Relaxed structures: P6422 TaSi2(10-10) on I4/mmm Rb2CaH4(001)

4 cells of TaSi2(10-10) on 6 of Rb2CaH4(001), with [0001] along [1-10]; the film is strained by −0.8% and −3.8% in the plane and +1.2% along its normal. The learned potential PET-MAD placed the film on the substrate, for up to three pairs of terminations. DFT then relaxed up to 6 Å on each side of the interface, with the rest of the substrate held and the rest of the film rigid, and the same atoms of each slab alone.

The interface (18 Ca, 72 H, 36 Rb, 72 Si and 36 Ta atoms), relaxed in r2SCAN+rVV10:
234
Lattice="4.459 4.459 0 -13.3771 13.3771 0 0 0 48" pbc="T T F"
H 0 4.451 7.373
H -4.459 8.91 7.373
H 0 8.91 7.373
H -8.918 13.369 7.373
H -4.459 13.369 7.373
H -8.918 17.828 7.373
Rb -2.229 6.683 7.469
Rb 2.23 6.684 7.469
Rb -6.689 11.143 7.469
Rb -2.229 11.143 7.469
Rb -11.148 15.601 7.469
Rb -6.688 15.601 7.469
Ca -0.001 0.001 9.665
H 0.004 2.231 9.685
Ca -4.46 4.46 9.665
H -2.232 4.461 9.682
Ca -0.001 4.46 9.665
H 2.227 4.461 9.682
H -4.456 6.69 9.685
H 0.003 6.69 9.685
Ca -8.919 8.919 9.665
H -6.691 8.92 9.682
Ca -4.46 8.919 9.665
H -2.232 8.92 9.682
H -8.915 11.149 9.685
H -4.456 11.149 9.685
H -11.15 13.379 9.682
Ca -8.919 13.378 9.665
H -6.691 13.379 9.682
H -8.915 15.608 9.685
Rb -2.23 2.229 11.839
Rb 2.229 2.229 11.839
Rb -6.689 6.689 11.839
Rb -2.229 6.689 11.839
Rb -11.148 11.148 11.839
Rb -6.689 11.148 11.839
H 0 0 11.962
H -4.459 4.459 11.962
H 0 4.459 11.962
H -8.918 8.918 11.962
H -4.459 8.918 11.962
H -8.918 13.377 11.962
H -2.229 2.229 14.715
H 2.229 2.229 14.715
H -6.688 6.689 14.715
H -2.229 6.689 14.715
H -11.148 11.148 14.715
H -6.689 11.148 14.715
Rb 0 0 14.838
Rb -4.459 4.459 14.838
Rb 0 4.459 14.838
Rb -8.918 8.918 14.838
Rb -4.459 8.918 14.838
Rb -8.918 13.377 14.838
Ca -2.23 2.229 17.017
H 0 2.229 17.017
Ca 2.229 2.229 17.017
H -2.229 4.459 17.017
H 2.229 4.459 17.017
Ca -6.689 6.689 17.017
H -4.459 6.688 17.017
Ca -2.229 6.689 17.017
H 0 6.688 17.017
H -6.689 8.918 17.017
H -2.229 8.918 17.017
Ca -11.148 11.148 17.017
H -8.918 11.148 17.017
Ca -6.689 11.148 17.017
H -4.459 11.148 17.017
H -11.148 13.377 17.017
H -6.689 13.377 17.017
H -8.918 15.607 17.017
Rb 0 0 19.195
Rb -4.459 4.459 19.195
Rb 0 4.459 19.195
Rb -8.918 8.918 19.195
Rb -4.459 8.918 19.195
Rb -8.918 13.377 19.195
H -2.23 2.229 19.319
H 2.229 2.229 19.319
H -6.689 6.689 19.319
H -2.229 6.689 19.319
H -11.148 11.148 19.319
H -6.689 11.148 19.319
H 0 0 22.071
H -4.459 4.459 22.071
H 0 4.459 22.071
H -8.918 8.918 22.071
H -4.459 8.918 22.071
H -8.918 13.377 22.071
Rb -2.229 2.229 22.195
Rb 2.229 2.229 22.195
Rb -6.688 6.689 22.195
Rb -2.229 6.689 22.195
Rb -11.148 11.148 22.195
Rb -6.689 11.148 22.195
H 0.04 6.711 24.234
H -2.209 8.772 24.222
H -11.209 13.288 24.217
H -6.716 13.327 24.194
H -8.967 15.581 24.24
H 2.241 4.504 24.304
H -8.974 11.098 24.268
Ca -8.947 13.348 24.263
Ca -4.55 13.381 24.303
Ca -8.937 17.754 24.295
H 0.159 2.23 24.361
Ca 0.044 4.538 24.367
Ca -4.38 8.977 24.375
H -6.692 9.072 24.438
H -4.385 11.185 24.439
H -2.204 4.455 24.544
H -4.537 6.723 24.574
Ca -0.037 8.879 24.61
H -9.114 13.241 26.379
Rb -1.653 2.027 26.456
Rb -11.094 15.095 26.547
Rb -11.212 11.241 26.563
Rb -7.141 11.292 26.633
Rb -2.444 6.776 26.802
Rb -6.968 7.796 26.93
H -5.472 13.347 27.136
H -9.215 17.231 27.061
H -2.5 9.604 27.19
H 0.397 7.862 27.333
H 0.598 5.571 27.499
Ta 0.7 6.822 28.969
Ta -9.228 16.946 29.044
Ta -2.621 9.978 29.062
Ta -5.828 13.481 29.072
Si -1.506 3.247 29.543
Si -4.846 6.481 29.521
Si -4.927 9.266 29.487
Si -11.437 13.279 29.53
Si 1.889 2.775 29.635
Si -8.076 9.862 29.602
Si -8.142 12.766 29.571
Si -1.466 5.978 29.698
Si 2.411 5.186 30.094
Si -4.227 11.748 30.094
Si -7.573 15.197 30.064
Si -0.903 8.463 30.186
Ta 0.265 1.389 31.039
Ta -3.234 7.785 31.034
Ta -9.738 11.405 31.027
Ta -9.858 14.524 31.043
Ta 0.156 4.435 31.086
Ta -3.101 4.713 31.103
Ta -6.43 8.008 31.074
Ta -6.531 11.177 31.061
Si 0.762 6.802 31.811
Si -2.596 10.127 31.842
Si -5.913 13.521 31.828
Si -9.256 16.871 31.822
Si -4.864 9.461 32.439
Si -8.108 9.731 32.44
Si -8.177 12.822 32.439
Si -11.446 13.093 32.425
Si 1.866 2.773 32.454
Si -1.449 3.052 32.456
Si -1.491 6.103 32.467
Si -4.798 6.381 32.456
Ta 2.441 5.146 33.137
Ta -0.912 8.47 33.141
Ta -4.253 11.822 33.139
Ta -7.588 15.19 33.134
Si 0.356 1.299 33.766
Si 0.069 4.518 33.777
Si -3.003 4.642 33.786
Si -3.288 7.867 33.766
Si -6.344 7.988 33.777
Si -6.626 11.216 33.769
Si -9.674 11.338 33.758
Si -9.959 14.556 33.77
Si 0.765 6.808 34.448
Si -2.581 10.151 34.441
Si -5.922 13.505 34.441
Si -9.266 16.849 34.44
Ta 1.782 2.812 35.222
Ta -1.366 3.009 35.219
Ta -1.562 6.156 35.222
Ta -4.71 6.353 35.219
Ta -4.907 9.5 35.222
Ta -8.054 9.697 35.219
Ta -8.251 12.845 35.222
Ta -11.398 13.041 35.219
Si 2.439 5.142 35.992
Si -0.906 8.486 35.992
Si -4.25 11.83 35.992
Si -7.594 15.174 35.992
Si 0.262 1.351 36.628
Si 0.151 4.471 36.627
Si -3.083 4.695 36.628
Si -3.193 7.815 36.627
Si -6.427 8.04 36.628
Si -6.537 11.159 36.627
Si -9.771 11.384 36.628
Si -9.881 14.504 36.627
Ta 0.765 6.812 37.279
Ta -2.58 10.156 37.279
Ta -5.924 13.5 37.279
Ta -9.268 16.845 37.279
Si -1.312 2.929 37.919
Si 1.727 2.888 37.917
Si -1.617 6.232 37.917
Si -4.656 6.274 37.919
Si -8 9.618 37.919
Si -4.961 9.576 37.917
Si -8.306 12.921 37.917
Si -11.344 12.962 37.919
Si 2.438 5.138 38.782
Si -0.907 8.482 38.782
Si -4.251 11.826 38.782
Si -7.595 15.171 38.782
Ta 0.374 1.301 39.344
Ta 0.038 4.521 39.341
Ta -2.97 4.646 39.344
Ta -3.306 7.865 39.341
Ta -6.314 7.99 39.344
Ta -6.651 11.209 39.341
Ta -9.658 11.334 39.344
Ta -9.995 14.554 39.341
Si 0.767 6.81 40.132
Si -2.577 10.154 40.132
Si -5.921 13.498 40.132
Si -9.266 16.843 40.132
Si -1.382 2.706 40.602
Si 1.803 3.125 40.596
Si -4.726 6.051 40.602
Si -1.541 6.469 40.596
Si -8.071 9.395 40.602
Si -4.885 9.814 40.596
Si -11.415 12.739 40.602
Si -8.229 13.158 40.596

The strained slab of P6422 TaSi2(10-10) alone (72 Si and 36 Ta atoms), relaxed in r2SCAN+rVV10:
108
Lattice="4.459 4.459 0 -13.3771 13.3771 0 0 0 25.6" pbc="T T F"
Ta 0.748 6.802 7.059
Ta -2.597 10.146 7.06
Ta -5.941 13.491 7.06
Ta -9.285 16.835 7.059
Si 1.803 2.637 7.364
Si -1.424 3.171 7.361
Si -1.541 5.981 7.364
Si -4.768 6.514 7.362
Si -4.886 9.326 7.364
Si -8.113 9.859 7.361
Si -8.23 12.671 7.364
Si -11.457 13.204 7.361
Si 2.42 5.13 8.072
Si -0.924 8.475 8.072
Si -4.269 11.819 8.072
Si -7.613 15.163 8.072
Ta 0.267 1.335 8.912
Ta 0.113 4.47 8.911
Ta -3.077 4.679 8.912
Ta -3.232 7.814 8.911
Ta -6.421 8.023 8.912
Ta -6.576 11.158 8.911
Ta -9.766 11.367 8.912
Ta -9.92 14.502 8.911
Si 0.747 6.804 9.712
Si -2.597 10.148 9.712
Si -5.941 13.492 9.712
Si -9.286 16.836 9.712
Si 1.823 2.772 10.3
Si -1.442 3.032 10.299
Si -1.522 6.116 10.3
Si -4.787 6.377 10.299
Si -4.866 9.46 10.3
Si -8.131 9.721 10.299
Si -8.21 12.804 10.3
Si -11.475 13.065 10.299
Ta 2.419 5.132 11.006
Ta -0.925 8.476 11.006
Ta -4.269 11.82 11.006
Ta -7.613 15.165 11.006
Si 0.336 1.286 11.628
Si 0.044 4.518 11.627
Si -3.008 4.631 11.628
Si -3.301 7.863 11.627
Si -6.353 7.975 11.627
Si -6.645 11.207 11.627
Si -9.697 11.319 11.627
Si -9.989 14.551 11.627
Si 0.746 6.803 12.319
Si -2.598 10.148 12.319
Si -5.942 13.492 12.319
Si -9.287 16.836 12.319
Ta 1.763 2.803 13.08
Ta -1.384 3 13.077
Ta -1.581 6.148 13.08
Ta -4.729 6.344 13.077
Ta -4.926 9.492 13.08
Ta -8.073 9.689 13.077
Ta -8.27 12.836 13.08
Ta -11.417 13.033 13.077
Si 2.42 5.133 13.85
Si -0.924 8.477 13.85
Si -4.268 11.822 13.85
Si -7.613 15.166 13.85
Si 0.243 1.343 14.486
Si 0.133 4.462 14.485
Si -3.101 4.687 14.486
Si -3.212 7.807 14.485
Si -6.446 8.031 14.486
Si -6.556 11.151 14.485
Si -9.79 11.375 14.486
Si -9.9 14.495 14.485
Ta 0.746 6.803 15.137
Ta -2.599 10.148 15.137
Ta -5.943 13.492 15.137
Ta -9.287 16.836 15.137
Si -1.33 2.921 15.777
Si 1.708 2.879 15.775
Si -1.636 6.224 15.775
Si -4.675 6.265 15.777
Si -8.019 9.609 15.777
Si -4.98 9.568 15.775
Si -8.324 12.912 15.775
Si -11.363 12.954 15.777
Si 2.419 5.13 16.64
Si -0.925 8.474 16.64
Si -4.27 11.818 16.64
Si -7.614 15.162 16.64
Ta 0.356 1.293 17.202
Ta 0.019 4.512 17.199
Ta -2.989 4.637 17.202
Ta -3.325 7.857 17.199
Ta -6.333 7.981 17.202
Ta -6.669 11.201 17.199
Ta -9.677 11.326 17.202
Ta -10.014 14.545 17.199
Si 0.748 6.801 17.99
Si -2.596 10.146 17.99
Si -5.94 13.49 17.99
Si -9.284 16.834 17.99
Si -1.401 2.698 18.46
Si 1.784 3.117 18.454
Si -4.745 6.042 18.46
Si -1.56 6.461 18.454
Si -8.089 9.386 18.46
Si -4.904 9.805 18.454
Si -11.434 12.731 18.46
Si -8.248 13.149 18.454

The interface (18 Ca, 72 H, 36 Rb, 72 Si and 36 Ta atoms), relaxed in r2SCAN+rVV10:
234
Lattice="4.459 4.459 0 -13.3771 13.3771 0 0 0 48" pbc="T T F"
H 0 4.451 7.215
H -4.459 8.91 7.215
H 0 8.91 7.215
H -8.918 13.369 7.215
H -4.459 13.369 7.215
H -8.918 17.828 7.215
Rb -2.229 6.683 7.311
Rb 2.23 6.684 7.311
Rb -6.689 11.143 7.311
Rb -2.229 11.143 7.311
Rb -11.148 15.601 7.311
Rb -6.688 15.601 7.311
Ca -0.001 0.001 9.507
H 0.004 2.231 9.527
Ca -4.46 4.46 9.507
H -2.232 4.461 9.524
Ca -0.001 4.46 9.507
H 2.227 4.461 9.524
H -4.456 6.69 9.527
H 0.003 6.69 9.527
Ca -8.919 8.919 9.507
H -6.691 8.92 9.524
Ca -4.46 8.919 9.507
H -2.232 8.92 9.524
H -8.915 11.149 9.527
H -4.456 11.149 9.527
H -11.15 13.379 9.524
Ca -8.919 13.378 9.507
H -6.691 13.379 9.524
H -8.915 15.608 9.527
Rb -2.23 2.229 11.681
Rb 2.229 2.229 11.681
Rb -6.689 6.689 11.681
Rb -2.229 6.689 11.681
Rb -11.148 11.148 11.681
Rb -6.689 11.148 11.681
H 0 0 11.804
H -4.459 4.459 11.804
H 0 4.459 11.804
H -8.918 8.918 11.804
H -4.459 8.918 11.804
H -8.918 13.377 11.804
H -2.229 2.229 14.557
H 2.229 2.229 14.557
H -6.688 6.689 14.557
H -2.229 6.689 14.557
H -11.148 11.148 14.557
H -6.689 11.148 14.557
Rb 0 0 14.68
Rb -4.459 4.459 14.68
Rb 0 4.459 14.68
Rb -8.918 8.918 14.68
Rb -4.459 8.918 14.68
Rb -8.918 13.377 14.68
Ca -2.23 2.229 16.859
H 0 2.229 16.859
Ca 2.229 2.229 16.859
H -2.229 4.459 16.859
H 2.229 4.459 16.859
Ca -6.689 6.689 16.859
H -4.459 6.688 16.859
Ca -2.229 6.689 16.859
H 0 6.688 16.859
H -6.689 8.918 16.859
H -2.229 8.918 16.859
Ca -11.148 11.148 16.859
H -8.918 11.148 16.859
Ca -6.689 11.148 16.859
H -4.459 11.148 16.859
H -11.148 13.377 16.859
H -6.689 13.377 16.859
H -8.918 15.607 16.859
Rb 0 0 19.037
Rb -4.459 4.459 19.037
Rb 0 4.459 19.037
Rb -8.918 8.918 19.037
Rb -4.459 8.918 19.037
Rb -8.918 13.377 19.037
H -2.23 2.229 19.16
H 2.229 2.229 19.16
H -6.689 6.689 19.16
H -2.229 6.689 19.16
H -11.148 11.148 19.16
H -6.689 11.148 19.16
H 0 0 21.913
H -4.459 4.459 21.913
H 0 4.459 21.913
H -8.918 8.918 21.913
H -4.459 8.918 21.913
H -8.918 13.377 21.913
Rb -2.229 2.229 22.037
Rb 2.229 2.229 22.037
Rb -6.688 6.689 22.037
Rb -2.229 6.689 22.037
Rb -11.148 11.148 22.037
Rb -6.689 11.148 22.037
Ca 0.025 0.039 24.099
H 0.011 6.692 24.119
Ca -8.895 8.929 24.095
Ca -0.056 8.87 24.058
H -0.015 2.211 24.193
H -2.323 4.432 24.183
H -6.723 8.921 24.164
H -2.242 8.873 24.21
H -8.901 11.137 24.234
Ca -8.861 13.41 24.248
H -6.619 13.408 24.195
H -8.859 15.679 24.244
H 2.268 4.447 24.315
Ca -0.051 4.451 24.256
H -4.526 6.607 24.25
Ca -4.495 8.882 24.251
H -4.457 11.177 24.268
H -11.143 13.426 24.257
H -0.261 4.592 26.394
H -4.508 8.842 26.413
H -8.803 13.431 26.417
Rb 1.961 6.662 26.542
Rb -2.33 10.898 26.615
Rb -10.926 11.347 26.617
Rb -6.568 11.228 26.712
Rb -10.851 15.701 26.669
Rb -2.603 6.45 26.768
H -0.725 8.224 27.754
H -8.775 10.118 27.781
H -12.097 13.597 27.823
Si 2.34 4.713 29.266
Si -0.972 8.221 29.298
Si -8.571 10.138 29.307
Si -4.384 11.598 29.271
Si -11.869 13.585 29.353
Si -1.773 3.648 29.459
Si -5.074 6.91 29.451
Si -7.827 14.768 29.506
Si -4.764 9.26 29.913
Si 1.885 2.504 30.03
Si -1.388 5.92 30.003
Si -8.151 12.458 29.956
Ta -0.441 1.751 30.721
Ta 0.94 6.594 30.737
Ta -7.071 8.46 30.7
Ta -2.434 9.934 30.71
Ta -10.477 11.787 30.735
Ta -9.167 16.608 30.747
Ta -3.691 5.12 30.758
Ta -5.852 13.271 30.753
Si 0.247 4.184 31.28
Si -3.123 7.559 31.395
Si -6.418 10.844 31.367
Si -9.798 14.181 31.383
Si 2.46 4.859 32.141
Si -5.333 6.828 32.139
Si -4.206 11.562 32.105
Si -1.969 3.49 32.161
Si -0.842 8.237 32.154
Si -8.686 10.139 32.151
Si -12.055 13.491 32.177
Si -7.57 14.897 32.167
Ta 1.908 2.49 32.805
Ta -1.425 5.864 32.799
Ta -4.77 9.198 32.83
Ta -8.13 12.516 32.796
Si -0.458 1.883 33.438
Si 0.94 6.463 33.432
Si -7.137 8.561 33.434
Si -2.405 9.814 33.431
Si -10.487 11.908 33.439
Si -3.779 5.232 33.464
Si -5.767 13.147 33.451
Si -9.118 16.489 33.465
Si 0.24 4.173 34.089
Si -3.102 7.523 34.095
Si -6.45 10.857 34.091
Si -9.793 14.197 34.093
Ta -2.087 3.515 34.898
Ta 2.569 4.827 34.894
Ta -5.431 6.859 34.898
Ta -0.776 8.171 34.894
Ta -8.776 10.204 34.898
Ta -4.12 11.515 34.894
Ta -12.12 13.548 34.898
Ta -7.464 14.86 34.894
Si 1.913 2.501 35.664
Si -1.432 5.845 35.664
Si -4.776 9.189 35.664
Si -8.12 12.534 35.664
Si -0.375 1.804 36.317
Si -3.719 5.148 36.317
Si 0.853 6.541 36.318
Si -7.064 8.492 36.317
Si -2.491 9.885 36.318
Si -10.408 11.836 36.317
Si -5.835 13.23 36.318
Si -9.18 16.574 36.318
Ta 0.239 4.172 36.937
Ta -3.105 7.516 36.937
Ta -6.449 10.86 36.937
Ta -9.794 14.205 36.937
Si -2.098 3.543 37.664
Si 2.579 4.796 37.664
Si -5.443 6.887 37.664
Si -0.766 8.14 37.664
Si -8.787 10.231 37.664
Si -4.11 11.485 37.664
Si -12.131 13.576 37.664
Si -7.454 14.829 37.664
Si 1.913 2.5 38.224
Si -1.431 5.844 38.224
Si -4.775 9.188 38.224
Si -8.119 12.533 38.224
Ta -0.387 1.845 39.035
Ta -3.731 5.189 39.035
Ta 0.866 6.498 39.04
Ta -7.075 8.533 39.035
Ta -2.478 9.843 39.04
Ta -10.419 11.878 39.035
Ta -5.822 13.187 39.04
Ta -9.166 16.531 39.04
Si 0.242 4.169 39.891
Si -3.102 7.513 39.891
Si -6.446 10.857 39.891
Si -9.791 14.202 39.891
Si -2.179 3.506 40.553
Si 2.666 4.839 40.556
Si -5.523 6.851 40.553
Si -0.679 8.183 40.556
Si -8.867 10.195 40.553
Si -4.023 11.527 40.556
Si -12.212 13.539 40.553
Si -7.367 14.871 40.556
Ta 1.915 2.5 40.85
Ta -1.429 5.845 40.85
Ta -4.774 9.189 40.85
Ta -8.118 12.533 40.85

The strained slab of P6422 TaSi2(10-10) alone (72 Si and 36 Ta atoms), relaxed in r2SCAN+rVV10:
108
Lattice="4.459 4.459 0 -13.3771 13.3771 0 0 0 25.6" pbc="T T F"
Si -1.787 3.571 7.038
Si 2.25 4.775 7.036
Si -5.131 6.915 7.038
Si -1.094 8.119 7.037
Si -8.476 10.259 7.038
Si -4.438 11.463 7.037
Si -11.82 13.604 7.039
Si -7.783 14.807 7.037
Si 1.902 2.501 7.585
Si -1.442 5.845 7.585
Si -4.786 9.19 7.585
Si -8.13 12.534 7.585
Ta -0.409 1.758 8.344
Ta -3.753 5.102 8.344
Ta 0.871 6.586 8.344
Ta -7.097 8.447 8.344
Ta -2.474 9.93 8.344
Ta -10.442 11.791 8.344
Ta -5.818 13.275 8.344
Ta -9.162 16.619 8.344
Si 0.23 4.173 8.981
Si -3.115 7.517 8.981
Si -6.459 10.861 8.981
Si -9.803 14.206 8.981
Si -2.009 3.476 9.757
Si 2.469 4.869 9.755
Si -5.353 6.82 9.757
Si -0.875 8.213 9.755
Si -8.697 10.165 9.757
Si -4.219 11.557 9.755
Si -12.042 13.509 9.757
Si -7.563 14.901 9.755
Ta 1.902 2.501 10.434
Ta -1.442 5.845 10.434
Ta -4.787 9.189 10.434
Ta -8.131 12.534 10.434
Si -0.46 1.886 11.059
Si -3.805 5.23 11.059
Si 0.92 6.46 11.059
Si -7.149 8.574 11.059
Si -2.424 9.804 11.059
Si -10.493 11.918 11.059
Si -5.769 13.149 11.059
Si -9.113 16.493 11.059
Si 0.229 4.172 11.721
Si -3.116 7.517 11.721
Si -6.46 10.861 11.721
Si -9.804 14.205 11.721
Ta -2.099 3.516 12.516
Ta 2.557 4.828 12.513
Ta -5.443 6.861 12.516
Ta -0.787 8.172 12.513
Ta -8.787 10.205 12.516
Ta -4.131 11.517 12.513
Ta -12.132 13.549 12.516
Ta -7.476 14.861 12.513
Si 1.901 2.502 13.282
Si -1.443 5.846 13.282
Si -4.787 9.191 13.282
Si -8.132 12.535 13.282
Si -0.387 1.805 13.935
Si -3.731 5.149 13.935
Si 0.842 6.542 13.937
Si -7.075 8.493 13.935
Si -2.503 9.887 13.937
Si -10.419 11.838 13.935
Si -5.847 13.231 13.937
Si -9.191 16.575 13.937
Ta 0.228 4.173 14.555
Ta -3.117 7.517 14.555
Ta -6.461 10.861 14.555
Ta -9.805 14.206 14.555
Si -2.11 3.544 15.283
Si 2.567 4.797 15.283
Si -5.454 6.888 15.283
Si -0.777 8.141 15.283
Si -8.798 10.232 15.283
Si -4.121 11.486 15.283
Si -12.143 13.577 15.283
Si -7.466 14.83 15.283
Si 1.902 2.501 15.842
Si -1.442 5.845 15.842
Si -4.787 9.19 15.842
Si -8.131 12.534 15.842
Ta -0.398 1.846 16.653
Ta -3.742 5.19 16.653
Ta 0.855 6.499 16.658
Ta -7.087 8.534 16.653
Ta -2.49 9.844 16.658
Ta -10.431 11.879 16.653
Ta -5.834 13.188 16.658
Ta -9.178 16.532 16.658
Si 0.231 4.17 17.51
Si -3.114 7.514 17.51
Si -6.458 10.858 17.51
Si -9.802 14.203 17.51
Si -2.19 3.507 18.171
Si 2.654 4.84 18.174
Si -5.535 6.852 18.171
Si -0.69 8.184 18.174
Si -8.879 10.196 18.171
Si -4.035 11.528 18.174
Si -12.223 13.54 18.171
Si -7.379 14.872 18.174
Ta 1.903 2.501 18.468
Ta -1.441 5.846 18.468
Ta -4.785 9.19 18.468
Ta -8.13 12.534 18.468
